Relaxed crystal structures

ScHfPd6 (P63/mmc), relaxed in r2SCAN:
{"group": "P6_3/mmc", "cell": {"a": 5.621, "c": 9.212}, "sites": [["Sc", "2a", 0, 0, 0], ["Hf", "2c", "1/3", "2/3", 0.25], ["Pd", "6g", 0.5, 0, 0], ["Pd", "6h", 0.8307, 0.6614, 0.25]]}

LuYGa6 (P63/mmc), relaxed in r2SCAN:
{"group": "P6_3/mmc", "cell": {"a": 6.047, "c": 9.391}, "sites": [["Lu", "2a", 0, 0, 0], ["Y", "2c", "1/3", "2/3", 0.25], ["Ga", "6g", 0.5, 0, 0], ["Ga", "6h", 0.8157, 0.6314, 0.25]]}

HfTaPt6 (P63/mmc), relaxed in PBEsol:
{"group": "P6_3/mmc", "cell": {"a": 5.584, "c": 9.244}, "sites": [["Hf", "2c", "1/3", "2/3", 0.25], ["Ta", "2a", 0, 0, 0], ["Pt", "6g", 0.5, 0, 0], ["Pt", "6h", 0.8345, 0.669, 0.25]]}

ScHfPd6 (P4/mmm), relaxed in r2SCAN:
{"group": "P4/mmm", "cell": {"a": 3.974, "c": 7.963}, "sites": [["Sc", "1a", 0, 0, 0], ["Hf", "1b", 0, 0, 0.5], ["Pd", "1c", 0.5, 0.5, 0], ["Pd", "1d", 0.5, 0.5, 0.5], ["Pd", "4i", 0, 0.5, 0.2523]]}

ScHfPt6 (P63/mmc), relaxed in r2SCAN:
{"group": "P6_3/mmc", "cell": {"a": 5.641, "c": 9.266}, "sites": [["Sc", "2a", 0, 0, 0], ["Hf", "2c", "1/3", "2/3", 0.25], ["Pt", "6g", 0.5, 0, 0], ["Pt", "6h", 0.8293, 0.6586, 0.25]]}
